Relaxed structures from a DFT study of an adlayer of atomic Ni on Ni/Si-terminated NiSi(111)

They can include metastable forms and reference structures, such as a clean host or a free molecule. Learned potentials proposed many of the starting structures, and made any amorphous part.

A slab (Ni60Si48), relaxed in rev-vdW-DF2 with the first 51 atoms held:
108
Lattice="12.2077 0 0 -3.6401 9.4845 0 0 0 25" pbc="T T F"
Si 10.925 0.632 6
Si 5.643 3.794 6
Si 0.36 6.955 6
Ni 10.224 2.833 6.214
Ni 4.942 5.995 6.214
Ni -0.341 9.156 6.214
Si 5.426 0.475 6.349
Si 0.144 3.637 6.349
Si 7.069 6.798 6.349
Si 1.746 1.488 6.425
Si 8.671 4.65 6.425
Si 3.389 7.811 6.425
Ni 3.874 2.291 6.56
Ni -1.409 5.453 6.56
Ni 5.516 8.614 6.56
Si 8.455 1.331 6.774
Si 3.172 4.492 6.774
Si -2.11 7.654 6.774
Ni 6.365 2.25 7.511
Ni 1.083 5.412 7.511
Ni 8.008 8.573 7.511
Ni -0.119 1.743 7.78
Ni 6.806 4.905 7.78
Ni 1.523 8.066 7.78
Si 9.998 2.662 8.517
Si 4.716 5.824 8.517
Si -0.567 8.985 8.517
Ni 2.372 1.702 8.731
Ni 9.297 4.863 8.731
Ni 4.015 8.025 8.731
Si 6.102 0.357 8.942
Si 4.499 2.505 8.866
Si 0.82 3.518 8.942
Si -0.783 5.667 8.866
Si 7.745 6.68 8.942
Si 6.142 8.828 8.866
Ni 8.229 1.16 9.077
Ni 2.947 4.321 9.077
Ni -2.336 7.483 9.077
Si 0.603 0.2 9.291
Si 7.528 3.361 9.291
Si 2.246 6.522 9.291
Ni 10.721 1.119 10.028
Ni 5.438 4.28 10.028
Ni 0.156 7.441 10.028
Ni 4.236 0.612 10.296
Ni -1.046 3.773 10.296
Ni 5.879 6.934 10.296
Si 2.147 1.531 11.033
Si 9.072 4.692 11.033
Si 3.789 7.854 11.033
Ni 6.71 0.566 11.238
Ni 8.301 6.888 11.239
Ni 1.401 3.714 11.304
Si 8.836 1.327 11.368
Si 5.16 2.391 11.438
Si -0.028 5.537 11.372
Si 3.553 4.543 11.456
Si -1.753 7.556 11.476
Si 6.832 8.694 11.468
Ni -3.23 9.411 11.497
Ni 7.268 3.159 11.608
Ni 2.079 6.352 11.612
Si 1.346 8.537 11.817
Si -0.36 2.163 11.851
Si 6.36 5.41 11.88
Ni 9.691 3.072 12.44
Ni -0.71 9.343 12.468
Ni 3.263 2.564 12.737
Ni 4.391 6.361 12.71
Ni 4.979 8.985 12.8
Ni -1.688 5.578 12.857
Ni 8.228 5.083 12.998
Si 6.499 0.381 13.532
Ni 1.078 1.193 13.483
Ni 0.717 5.223 13.504
Ni 5.718 2.523 13.668
Ni 7.585 8.953 13.664
Si 9.84 1.327 13.915
Ni -0.673 3.144 13.907
Si -0.788 7.373 13.86
Si 4.184 4.366 14.011
Si 7.865 3.23 14.115
Ni 1.166 8.418 14.102
Ni 6.232 5.296 14.247
Si 1.614 3.231 14.267
Si 2.429 6.551 14.278
Si 8.102 6.862 14.316
Si 3.494 1 14.422
Si 5.693 7.516 14.48
Ni 3.609 8.395 15.018
Ni 7.68 1.333 15.256
Si -2.881 9.082 15.291
Si -1.499 4.8 15.388
Ni 11.609 1.308 15.473
Ni 8.416 4.946 15.502
Ni 4.297 6.034 15.521
Ni -2.215 6.928 15.519
Ni 5.384 0.844 15.581
Ni 9.651 2.765 15.644
Ni 3.964 2.874 15.607
Ni 2.301 4.75 15.65
Ni 0.289 6.332 15.62
Ni 5.903 9.424 15.616
Ni 6.385 3.358 15.835
Ni -0.655 8.768 15.758
Ni 1.825 1.606 15.897
Ni 0.23 3.59 16.076

A slab (Ni60Si48), relaxed in rev-vdW-DF2 with the first 51 atoms held:
108
Lattice="12.2077 0 0 -3.6401 9.4845 0 0 0 25" pbc="T T F"
Si 10.925 0.632 6
Si 5.643 3.794 6
Si 0.36 6.955 6
Ni 10.224 2.833 6.214
Ni 4.942 5.995 6.214
Ni -0.341 9.156 6.214
Si 5.426 0.475 6.349
Si 0.144 3.637 6.349
Si 7.069 6.798 6.349
Si 1.746 1.488 6.425
Si 8.671 4.65 6.425
Si 3.389 7.811 6.425
Ni 3.874 2.291 6.56
Ni -1.409 5.453 6.56
Ni 5.516 8.614 6.56
Si 8.455 1.331 6.774
Si 3.172 4.492 6.774
Si -2.11 7.654 6.774
Ni 6.365 2.25 7.511
Ni 1.083 5.412 7.511
Ni 8.008 8.573 7.511
Ni -0.119 1.743 7.78
Ni 6.806 4.905 7.78
Ni 1.523 8.066 7.78
Si 9.998 2.662 8.517
Si 4.716 5.824 8.517
Si -0.567 8.985 8.517
Ni 2.372 1.702 8.731
Ni 9.297 4.863 8.731
Ni 4.015 8.025 8.731
Si 6.102 0.357 8.942
Si 4.499 2.505 8.866
Si 0.82 3.518 8.942
Si -0.783 5.667 8.866
Si 7.745 6.68 8.942
Si 6.142 8.828 8.866
Ni 8.229 1.16 9.077
Ni 2.947 4.321 9.077
Ni -2.336 7.483 9.077
Si 0.603 0.2 9.291
Si 7.528 3.361 9.291
Si 2.246 6.522 9.291
Ni 10.721 1.119 10.028
Ni 5.438 4.28 10.028
Ni 0.156 7.441 10.028
Ni 4.236 0.612 10.296
Ni -1.046 3.773 10.296
Ni 5.879 6.934 10.296
Si 2.147 1.531 11.033
Si 9.072 4.692 11.033
Si 3.789 7.854 11.033
Ni 1.452 3.743 11.22
Ni 6.663 0.541 11.273
Si 8.815 1.298 11.392
Si 5.148 2.406 11.44
Si 3.598 4.55 11.439
Ni 8.286 6.867 11.43
Ni 7.315 3.095 11.477
Si -0.12 5.566 11.465
Si -1.704 7.663 11.493
Si 6.786 8.698 11.454
Ni 2.022 6.34 11.614
Ni -3.244 9.471 11.614
Si -0.269 2.2 11.692
Si 1.244 8.534 11.815
Si 6.425 5.277 12.006
Ni 9.892 3.024 12.395
Ni 2.826 0.031 12.56
Ni 4.443 6.344 12.57
Ni 3.292 2.706 12.795
Ni -1.993 5.73 12.756
Ni 4.897 8.928 12.809
Ni 8.146 4.454 13.318
Si 1.141 3.515 13.503
Si 6.441 0.369 13.61
Ni 5.896 2.611 13.588
Ni 0.399 5.681 13.721
Ni 7.418 8.758 13.653
Si 8.251 6.639 13.832
Si 9.46 1.295 13.862
Ni -0.534 1.884 13.863
Si 2.545 6.49 13.925
Ni 1.013 8.325 14.013
Si -2.627 9.476 13.953
Si 4.039 1.157 14.252
Si -1.343 4.119 14.255
Ni 6.12 5.099 14.419
Si 5.434 7.356 14.44
Ni 1.809 1.866 14.827
Si 4.224 3.832 14.797
Ni 3.463 8.358 15.121
Ni 7.635 1.381 15.304
Ni 2.124 4.439 15.297
Si -0.777 6.864 15.341
Ni 9.408 5.388 15.367
Ni -2.797 7.828 15.423
Si 7.825 3.706 15.485
Ni 4.013 5.971 15.506
Ni -0.771 9.184 15.524
Ni 5.84 9.311 15.533
Ni 9.846 2.605 15.648
Ni 7.179 7.144 15.74
Ni 11.861 0.515 15.77
Ni 0.056 3.271 15.756
Ni 5.38 0.46 15.851
Ni 1.479 6.844 15.853
Ni 5.869 2.885 16.041
Ni 3.615 2.162 16.265

A slab (Ni60Si48), relaxed in rev-vdW-DF2 with the first 51 atoms held:
108
Lattice="12.2077 0 0 -3.6401 9.4845 0 0 0 25" pbc="T T F"
Si 10.925 0.632 6
Si 5.643 3.794 6
Si 0.36 6.955 6
Ni 10.224 2.833 6.214
Ni 4.942 5.995 6.214
Ni -0.341 9.156 6.214
Si 5.426 0.475 6.349
Si 0.144 3.637 6.349
Si 7.069 6.798 6.349
Si 1.746 1.488 6.425
Si 8.671 4.65 6.425
Si 3.389 7.811 6.425
Ni 3.874 2.291 6.56
Ni -1.409 5.453 6.56
Ni 5.516 8.614 6.56
Si 8.455 1.331 6.774
Si 3.172 4.492 6.774
Si -2.11 7.654 6.774
Ni 6.365 2.25 7.511
Ni 1.083 5.412 7.511
Ni 8.008 8.573 7.511
Ni -0.119 1.743 7.78
Ni 6.806 4.905 7.78
Ni 1.523 8.066 7.78
Si 9.998 2.662 8.517
Si 4.716 5.824 8.517
Si -0.567 8.985 8.517
Ni 2.372 1.702 8.731
Ni 9.297 4.863 8.731
Ni 4.015 8.025 8.731
Si 6.102 0.357 8.942
Si 4.499 2.505 8.866
Si 0.82 3.518 8.942
Si -0.783 5.667 8.866
Si 7.745 6.68 8.942
Si 6.142 8.828 8.866
Ni 8.229 1.16 9.077
Ni 2.947 4.321 9.077
Ni -2.336 7.483 9.077
Si 0.603 0.2 9.291
Si 7.528 3.361 9.291
Si 2.246 6.522 9.291
Ni 10.721 1.119 10.028
Ni 5.438 4.28 10.028
Ni 0.156 7.441 10.028
Ni 4.236 0.612 10.296
Ni -1.046 3.773 10.296
Ni 5.879 6.934 10.296
Si 2.147 1.531 11.033
Si 9.072 4.692 11.033
Si 3.789 7.854 11.033
Ni 6.686 0.566 11.276
Ni 1.412 3.725 11.296
Ni 8.308 6.93 11.344
Si 8.838 1.381 11.409
Si 5.146 2.394 11.443
Si 3.556 4.564 11.436
Si -0.054 5.554 11.415
Si -1.724 7.676 11.383
Si 6.792 8.722 11.404
Ni 2.054 6.351 11.532
Ni 0.395 0.029 11.592
Ni 7.273 3.134 11.609
Si -0.379 2.223 11.847
Si 6.318 5.387 11.886
Si 1.321 8.506 11.888
Ni -0.771 9.435 12.529
Ni 9.796 3.118 12.594
Ni -1.841 5.778 12.738
Ni 4.405 6.351 12.66
Ni 3.257 2.608 12.76
Ni 4.913 8.923 12.769
Ni 8.167 4.984 12.991
Si 6.475 0.355 13.598
Si 1.128 3.462 13.591
Ni 0.687 5.709 13.619
Ni 7.446 8.855 13.562
Ni 5.686 2.536 13.671
Si 1.012 0.24 13.874
Si 9.582 1.187 13.869
Si 8.418 6.898 13.946
Si -0.939 7.436 13.933
Si 4.059 4.438 13.956
Ni -0.516 1.875 14.107
Si 7.8 3.228 14.198
Ni 1.1 8.38 14.188
Ni 6.15 5.2 14.269
Si 3.765 1.103 14.422
Si 5.493 7.423 14.457
Si -1.767 5.022 15.01
Ni 3.589 8.427 15.146
Ni 1.777 1.972 15.194
Ni 7.796 1.319 15.319
Ni 2.218 4.478 15.345
Si 2.163 6.704 15.324
Ni 9.763 2.873 15.378
Ni -0.057 3.799 15.484
Ni -1.123 9.043 15.487
Ni 4.086 2.975 15.634
Ni 8.263 5.024 15.567
Ni 4.244 5.913 15.649
Ni 6.01 9.302 15.616
Ni 5.525 0.885 15.685
Ni -2.492 7.086 15.738
Ni -0.06 6.489 15.799
Ni 7.237 7.189 15.793
Ni 8.57 9.29 15.781
Ni 6.443 3.299 15.953

A slab (Ni60Si48), relaxed in rev-vdW-DF2 with the first 51 atoms held:
108
Lattice="12.2077 0 0 -3.6401 9.4845 0 0 0 25" pbc="T T F"
Si 10.925 0.632 6
Si 5.643 3.794 6
Si 0.36 6.955 6
Ni 10.224 2.833 6.214
Ni 4.942 5.995 6.214
Ni -0.341 9.156 6.214
Si 5.426 0.475 6.349
Si 0.144 3.637 6.349
Si 7.069 6.798 6.349
Si 1.746 1.488 6.425
Si 8.671 4.65 6.425
Si 3.389 7.811 6.425
Ni 3.874 2.291 6.56
Ni -1.409 5.453 6.56
Ni 5.516 8.614 6.56
Si 8.455 1.331 6.774
Si 3.172 4.492 6.774
Si -2.11 7.654 6.774
Ni 6.365 2.25 7.511
Ni 1.083 5.412 7.511
Ni 8.008 8.573 7.511
Ni -0.119 1.743 7.78
Ni 6.806 4.905 7.78
Ni 1.523 8.066 7.78
Si 9.998 2.662 8.517
Si 4.716 5.824 8.517
Si -0.567 8.985 8.517
Ni 2.372 1.702 8.731
Ni 9.297 4.863 8.731
Ni 4.015 8.025 8.731
Si 6.102 0.357 8.942
Si 4.499 2.505 8.866
Si 0.82 3.518 8.942
Si -0.783 5.667 8.866
Si 7.745 6.68 8.942
Si 6.142 8.828 8.866
Ni 8.229 1.16 9.077
Ni 2.947 4.321 9.077
Ni -2.336 7.483 9.077
Si 0.603 0.2 9.291
Si 7.528 3.361 9.291
Si 2.246 6.522 9.291
Ni 10.721 1.119 10.028
Ni 5.438 4.28 10.028
Ni 0.156 7.441 10.028
Ni 4.236 0.612 10.296
Ni -1.046 3.773 10.296
Ni 5.879 6.934 10.296
Si 2.147 1.531 11.033
Si 9.072 4.692 11.033
Si 3.789 7.854 11.033
Ni 6.689 0.563 11.243
Ni 8.297 6.889 11.258
Si 8.821 1.285 11.368
Si 5.145 2.394 11.441
Ni 1.393 3.713 11.351
Si -0.023 5.54 11.412
Si 3.549 4.549 11.466
Ni 2.085 6.351 11.519
Si -1.754 7.571 11.484
Si 6.831 8.693 11.461
Ni -3.233 9.415 11.492
Ni 7.259 3.146 11.602
Si 1.344 8.499 11.821
Si -0.414 2.185 11.891
Si 6.346 5.399 11.881
Ni 9.683 3.043 12.401
Ni -0.689 9.343 12.507
Ni 3.255 2.561 12.748
Ni 4.405 6.346 12.701
Ni 4.988 8.95 12.817
Ni -1.7 5.59 12.853
Ni 8.219 5.05 12.998
Ni 1.087 1.282 13.395
Si 6.49 0.291 13.526
Ni 0.889 5.533 13.55
Ni 7.632 8.946 13.638
Ni 5.715 2.47 13.669
Si 9.861 1.335 13.897
Si -0.778 7.349 13.855
Ni -0.806 3.417 13.953
Si 3.997 4.427 14.019
Si 7.887 3.189 14.089
Si 1.433 3.388 14.094
Ni 1.272 8.181 14.093
Ni 6.166 5.138 14.214
Si 8.066 6.829 14.29
Si 3.652 1.034 14.41
Si 5.686 7.392 14.471
Ni 3.706 8.344 15.025
Ni 7.765 1.243 15.187
Si -2.811 9.168 15.241
Ni 11.657 1.386 15.33
Ni 8.326 4.929 15.52
Si 2.283 6.717 15.523
Ni -2.277 6.952 15.482
Ni 6.007 9.344 15.542
Ni 5.479 0.711 15.581
Ni 4.166 2.901 15.63
Ni 4.36 5.919 15.647
Ni 1.915 1.782 15.727
Ni 9.622 2.737 15.685
Ni 0.108 6.236 15.722
Ni -0.629 8.782 15.655
Ni 2.328 4.493 15.759
Ni 6.546 3.21 15.883
Si -1.685 4.799 15.888
Ni 0.152 3.583 16.103

A slab (Ni63Si48), relaxed in rev-vdW-DF2 with the first 51 atoms held:
111
Lattice="12.2077 0 0 -3.6401 9.4845 0 0 0 25" pbc="T T F"
Si 10.925 0.632 6
Si 5.643 3.794 6
Si 0.36 6.955 6
Ni 10.224 2.833 6.214
Ni 4.942 5.995 6.214
Ni -0.341 9.156 6.214
Si 5.426 0.475 6.349
Si 0.144 3.637 6.349
Si 7.069 6.798 6.349
Si 1.746 1.488 6.425
Si 8.671 4.65 6.425
Si 3.389 7.811 6.425
Ni 3.874 2.291 6.56
Ni -1.409 5.453 6.56
Ni 5.516 8.614 6.56
Si 8.455 1.331 6.774
Si 3.172 4.492 6.774
Si -2.11 7.654 6.774
Ni 6.365 2.25 7.511
Ni 1.083 5.412 7.511
Ni 8.008 8.573 7.511
Ni -0.119 1.743 7.78
Ni 6.806 4.905 7.78
Ni 1.523 8.066 7.78
Si 9.998 2.662 8.517
Si 4.716 5.824 8.517
Si -0.567 8.985 8.517
Ni 2.372 1.702 8.731
Ni 9.297 4.863 8.731
Ni 4.015 8.025 8.731
Si 6.102 0.357 8.942
Si 4.499 2.505 8.866
Si 0.82 3.518 8.942
Si -0.783 5.667 8.866
Si 7.745 6.68 8.942
Si 6.142 8.828 8.866
Ni 8.229 1.16 9.077
Ni 2.947 4.321 9.077
Ni -2.336 7.483 9.077
Si 0.603 0.2 9.291
Si 7.528 3.361 9.291
Si 2.246 6.522 9.291
Ni 10.721 1.119 10.028
Ni 5.438 4.28 10.028
Ni 0.156 7.441 10.028
Ni 4.236 0.612 10.296
Ni -1.046 3.773 10.296
Ni 5.879 6.934 10.296
Si 2.147 1.531 11.033
Si 9.072 4.692 11.033
Si 3.789 7.854 11.033
Ni 6.689 0.534 11.367
Ni 1.407 3.696 11.367
Ni 8.332 6.857 11.367
Si 8.873 1.364 11.484
Si 5.179 2.38 11.46
Ni 7.309 3.106 11.541
Si 3.59 4.525 11.484
Si -0.104 5.542 11.46
Ni 2.027 6.268 11.541
Si -1.693 7.687 11.484
Si 6.821 8.703 11.46
Ni -3.256 9.43 11.541
Si -0.569 2.172 11.831
Si 6.356 5.333 11.831
Si 1.073 8.495 11.831
Ni 2.796 0.025 12.521
Ni 9.722 3.186 12.521
Ni 4.439 6.348 12.521
Ni 3.399 2.668 12.83
Ni -1.884 5.83 12.831
Ni 5.041 8.991 12.831
Ni 1.138 1.721 13.149
Ni 8.062 4.882 13.149
Ni 2.78 8.043 13.149
Ni 5.769 2.51 13.718
Ni 0.486 5.671 13.718
Ni 7.411 8.833 13.718
Si 6.881 0.635 13.815
Si 1.601 3.797 13.815
Si 8.524 6.958 13.815
Ni 11.043 1.728 14.003
Ni 5.76 4.89 14.003
Ni 0.477 8.051 14.003
Si 4.102 0.886 14.215
Si -1.181 4.048 14.214
Si 5.744 7.209 14.215
Si 0.855 0.554 15.054
Si 7.78 3.716 15.055
Si 2.498 6.877 15.055
Si 9.315 0.711 15.158
Si 4.032 3.873 15.159
Si -1.251 7.034 15.159
Ni 2.501 2.198 15.273
Ni 9.426 5.359 15.273
Ni 4.143 8.521 15.274
Ni 0.248 2.882 15.598
Ni 7.172 6.043 15.599
Ni 1.89 9.204 15.599
Ni 7.294 1.639 15.768
Ni 9.784 2.879 15.776
Ni 2.011 4.801 15.768
Ni 4.501 6.041 15.777
Ni 8.936 7.962 15.767
Ni -0.782 9.202 15.776
Ni 4.741 1.87 16.136
Ni -0.542 5.031 16.137
Ni 6.383 8.193 16.137
Ni 11.252 0.766 16.261
Ni 5.97 3.927 16.262
Ni 0.687 7.088 16.261

A slab (Ni63Si48), relaxed in rev-vdW-DF2 with the first 51 atoms held:
111
Lattice="12.2077 0 0 -3.6401 9.4845 0 0 0 25" pbc="T T F"
Si 10.925 0.632 6
Si 5.643 3.794 6
Si 0.36 6.955 6
Ni 10.224 2.833 6.214
Ni 4.942 5.995 6.214
Ni -0.341 9.156 6.214
Si 5.426 0.475 6.349
Si 0.144 3.637 6.349
Si 7.069 6.798 6.349
Si 1.746 1.488 6.425
Si 8.671 4.65 6.425
Si 3.389 7.811 6.425
Ni 3.874 2.291 6.56
Ni -1.409 5.453 6.56
Ni 5.516 8.614 6.56
Si 8.455 1.331 6.774
Si 3.172 4.492 6.774
Si -2.11 7.654 6.774
Ni 6.365 2.25 7.511
Ni 1.083 5.412 7.511
Ni 8.008 8.573 7.511
Ni -0.119 1.743 7.78
Ni 6.806 4.905 7.78
Ni 1.523 8.066 7.78
Si 9.998 2.662 8.517
Si 4.716 5.824 8.517
Si -0.567 8.985 8.517
Ni 2.372 1.702 8.731
Ni 9.297 4.863 8.731
Ni 4.015 8.025 8.731
Si 6.102 0.357 8.942
Si 4.499 2.505 8.866
Si 0.82 3.518 8.942
Si -0.783 5.667 8.866
Si 7.745 6.68 8.942
Si 6.142 8.828 8.866
Ni 8.229 1.16 9.077
Ni 2.947 4.321 9.077
Ni -2.336 7.483 9.077
Si 0.603 0.2 9.291
Si 7.528 3.361 9.291
Si 2.246 6.522 9.291
Ni 10.721 1.119 10.028
Ni 5.438 4.28 10.028
Ni 0.156 7.441 10.028
Ni 4.236 0.612 10.296
Ni -1.046 3.773 10.296
Ni 5.879 6.934 10.296
Si 2.147 1.531 11.033
Si 9.072 4.692 11.033
Si 3.789 7.854 11.033
Ni 6.681 0.554 11.243
Ni 1.396 3.712 11.245
Ni 8.29 6.861 11.238
Si 8.844 1.409 11.364
Si 5.179 2.39 11.445
Si 3.542 4.5 11.447
Si 6.798 8.739 11.367
Ni 7.306 3.152 11.51
Si -0.168 5.537 11.459
Si -1.779 7.61 11.466
Ni 1.979 6.276 11.601
Ni -3.277 9.446 11.593
Si -0.373 2.248 11.871
Si 6.616 5.349 11.947
Si 1.127 8.553 11.863
Ni 9.898 3.14 12.45
Ni 4.526 6.279 12.501
Ni -0.853 9.387 12.554
Ni 5.028 9.083 12.732
Ni 3.466 2.69 12.86
Ni -2.068 5.72 12.854
Ni 2.925 8.116 13.117
Ni 1.304 1.804 13.222
Ni 7.119 7.798 13.403
Si 6.217 0.829 13.538
Ni 0.283 4.641 13.516
Ni 5.851 3.068 13.595
Ni 8.073 4.141 13.613
Si 12.103 0.118 13.92
Si 9.343 1.47 13.876
Si 1.676 6.442 13.916
Si -1.104 7.488 14.057
Si 4.07 4.606 14.167
Ni 6.156 5.552 14.171
Ni 0.873 8.736 14.268
Ni -0.783 2.33 14.36
Si 8.418 6.279 14.412
Si 5.018 7.662 14.587
Si 3.093 0.953 14.722
Si 10.133 4.204 14.744
Ni 7.748 0.386 15.143
Si 1.272 3.152 15.144
Ni 6.602 9.41 15.291
Ni 5.322 1.348 15.505
Si 7.255 2.607 15.538
Ni 3.476 2.971 15.541
Ni 2.237 5.13 15.588
Ni 2.752 7.749 15.583
Ni 8.778 8.17 15.594
Ni 1.02 0.996 15.675
Ni 0.402 6.747 15.715
Ni -1.966 6.243 15.786
Ni 9.42 2.372 15.906
Ni 5.613 3.974 15.973
Ni -0.275 4.47 16.005
Ni 8.106 4.702 16.012
Ni 4.432 6.023 16.019
Ni 6.77 6.902 16.025
Ni -1.102 8.613 15.962
Ni 4.9 8.269 16.747

A slab (Ni63Si48), relaxed in rev-vdW-DF2 with the first 51 atoms held:
111
Lattice="12.2077 0 0 -3.6401 9.4845 0 0 0 25" pbc="T T F"
Si 10.925 0.632 6
Si 5.643 3.794 6
Si 0.36 6.955 6
Ni 10.224 2.833 6.214
Ni 4.942 5.995 6.214
Ni -0.341 9.156 6.214
Si 5.426 0.475 6.349
Si 0.144 3.637 6.349
Si 7.069 6.798 6.349
Si 1.746 1.488 6.425
Si 8.671 4.65 6.425
Si 3.389 7.811 6.425
Ni 3.874 2.291 6.56
Ni -1.409 5.453 6.56
Ni 5.516 8.614 6.56
Si 8.455 1.331 6.774
Si 3.172 4.492 6.774
Si -2.11 7.654 6.774
Ni 6.365 2.25 7.511
Ni 1.083 5.412 7.511
Ni 8.008 8.573 7.511
Ni -0.119 1.743 7.78
Ni 6.806 4.905 7.78
Ni 1.523 8.066 7.78
Si 9.998 2.662 8.517
Si 4.716 5.824 8.517
Si -0.567 8.985 8.517
Ni 2.372 1.702 8.731
Ni 9.297 4.863 8.731
Ni 4.015 8.025 8.731
Si 6.102 0.357 8.942
Si 4.499 2.505 8.866
Si 0.82 3.518 8.942
Si -0.783 5.667 8.866
Si 7.745 6.68 8.942
Si 6.142 8.828 8.866
Ni 8.229 1.16 9.077
Ni 2.947 4.321 9.077
Ni -2.336 7.483 9.077
Si 0.603 0.2 9.291
Si 7.528 3.361 9.291
Si 2.246 6.522 9.291
Ni 10.721 1.119 10.028
Ni 5.438 4.28 10.028
Ni 0.156 7.441 10.028
Ni 4.236 0.612 10.296
Ni -1.046 3.773 10.296
Ni 5.879 6.934 10.296
Si 2.147 1.531 11.033
Si 9.072 4.692 11.033
Si 3.789 7.854 11.033
Ni 6.684 0.557 11.266
Si 5.232 2.378 11.349
Ni 1.401 3.719 11.264
Ni 8.325 6.881 11.265
Si 6.874 8.701 11.349
Si 8.818 1.364 11.392
Si 3.534 4.527 11.391
Si -0.051 5.54 11.351
Si -1.747 7.688 11.391
Ni 7.307 3.156 11.664
Ni 2.024 6.319 11.664
Ni -3.259 9.48 11.664
Si -0.487 2.27 11.895
Si 6.438 5.433 11.896
Si 1.156 8.594 11.895
Ni 9.691 3.08 12.623
Ni 4.407 6.24 12.625
Ni -0.874 9.403 12.623
Ni 3.457 2.621 12.657
Ni -1.827 5.783 12.658
Ni 5.099 8.941 12.658
Ni 1.298 1.891 13.162
Ni 8.223 5.051 13.162
Ni 2.94 8.214 13.162
Ni 5.674 1.974 13.565
Ni 0.388 5.135 13.568
Ni 7.316 8.296 13.565
Si 9.832 1.01 13.886
Si 4.552 4.17 13.885
Si -0.732 7.333 13.885
Si 7.54 3.119 14.114
Si 2.258 6.278 14.114
Si -3.028 9.443 14.113
Ni -0.679 2.627 14.256
Ni 6.246 5.79 14.256
Ni 0.963 8.953 14.257
Si 3.243 1.302 14.593
Si 10.17 4.461 14.592
Si 4.886 7.624 14.595
Si 6.658 0.325 14.842
Si 1.375 3.486 14.841
Si 8.302 6.648 14.838
Ni 9.493 2.521 15.544
Ni 4.207 5.681 15.54
Ni -1.075 8.845 15.541
Ni 8.724 0.099 15.711
Ni 11.056 0.611 15.71
Ni 1.184 1.427 15.731
Ni 3.44 3.261 15.71
Ni 5.775 3.772 15.708
Ni 8.113 4.589 15.73
Ni -1.843 6.42 15.709
Ni 0.49 6.934 15.708
Ni 2.828 7.749 15.73
Ni 4.962 1.355 16.008
Ni -0.323 4.509 16.012
Ni 6.606 7.676 16.007
Ni 7.29 2.054 16.057
Ni 2.004 5.215 16.056
Ni 8.931 8.376 16.055

A slab (Ni63Si48), relaxed in rev-vdW-DF2 with the first 51 atoms held:
111
Lattice="12.2077 0 0 -3.6401 9.4845 0 0 0 25" pbc="T T F"
Si 10.925 0.632 6
Si 5.643 3.794 6
Si 0.36 6.955 6
Ni 10.224 2.833 6.214
Ni 4.942 5.995 6.214
Ni -0.341 9.156 6.214
Si 5.426 0.475 6.349
Si 0.144 3.637 6.349
Si 7.069 6.798 6.349
Si 1.746 1.488 6.425
Si 8.671 4.65 6.425
Si 3.389 7.811 6.425
Ni 3.874 2.291 6.56
Ni -1.409 5.453 6.56
Ni 5.516 8.614 6.56
Si 8.455 1.331 6.774
Si 3.172 4.492 6.774
Si -2.11 7.654 6.774
Ni 6.365 2.25 7.511
Ni 1.083 5.412 7.511
Ni 8.008 8.573 7.511
Ni -0.119 1.743 7.78
Ni 6.806 4.905 7.78
Ni 1.523 8.066 7.78
Si 9.998 2.662 8.517
Si 4.716 5.824 8.517
Si -0.567 8.985 8.517
Ni 2.372 1.702 8.731
Ni 9.297 4.863 8.731
Ni 4.015 8.025 8.731
Si 6.102 0.357 8.942
Si 4.499 2.505 8.866
Si 0.82 3.518 8.942
Si -0.783 5.667 8.866
Si 7.745 6.68 8.942
Si 6.142 8.828 8.866
Ni 8.229 1.16 9.077
Ni 2.947 4.321 9.077
Ni -2.336 7.483 9.077
Si 0.603 0.2 9.291
Si 7.528 3.361 9.291
Si 2.246 6.522 9.291
Ni 10.721 1.119 10.028
Ni 5.438 4.28 10.028
Ni 0.156 7.441 10.028
Ni 4.236 0.612 10.296
Ni -1.046 3.773 10.296
Ni 5.879 6.934 10.296
Si 2.147 1.531 11.033
Si 9.072 4.692 11.033
Si 3.789 7.854 11.033
Ni 6.688 0.588 11.24
Si 8.846 1.45 11.349
Ni 1.39 3.741 11.272
Ni 8.271 6.869 11.296
Si 3.528 4.556 11.397
Si -0.163 5.554 11.385
Si -1.784 7.642 11.418
Si 6.823 8.713 11.397
Si 5.141 2.413 11.478
Ni 7.3 3.155 11.512
Ni 1.964 6.323 11.644
Ni -3.278 9.461 11.66
Si -0.391 2.24 11.866
Si 6.545 5.347 11.934
Si 1.071 8.585 11.884
Ni 9.861 3.102 12.509
Ni 4.455 6.298 12.522
Ni 5.042 9.118 12.671
Ni -0.919 9.336 12.671
Ni -2.075 5.752 12.765
Ni 3.491 2.917 12.971
Ni 1.4 1.85 13.142
Ni 2.915 8.264 13.076
Si 6.316 0.976 13.533
Ni 8.094 4.416 13.504
Ni 0.262 5.084 13.542
Ni 5.895 3.254 13.572
Ni 7.238 8.308 13.628
Si 9.785 1.137 13.919
Si -0.807 7.267 13.942
Si 1.893 6.569 14.023
Ni 6.223 5.885 14.139
Si -3.059 9.458 14.145
Ni -0.592 2.618 14.233
Si 4.201 4.795 14.343
Ni 0.933 8.874 14.319
Si 8.451 6.488 14.433
Si 4.879 7.731 14.489
Si 10.254 4.345 14.641
Si 1.537 3.518 14.738
Si 3.277 1.158 14.751
Ni 7.881 0.486 15.113
Si 7.416 2.722 15.312
Ni 5.468 1.519 15.51
Ni -1.303 8.724 15.549
Ni 11.152 0.69 15.638
Ni 2.853 7.926 15.621
Ni 1.223 1.522 15.718
Ni 9.59 2.464 15.726
Ni 3.586 3.142 15.671
Ni 2.382 5.34 15.777
Ni -1.895 6.315 15.794
Ni 0.479 6.879 15.776
Ni 5.85 4.165 15.953
Ni -0.119 4.477 15.975
Ni 8.403 4.647 15.972
Ni 8.602 8.127 15.952
Ni 4.615 6.258 16.148
Ni 5.974 8.511 16.214
Ni 6.989 6.408 16.328
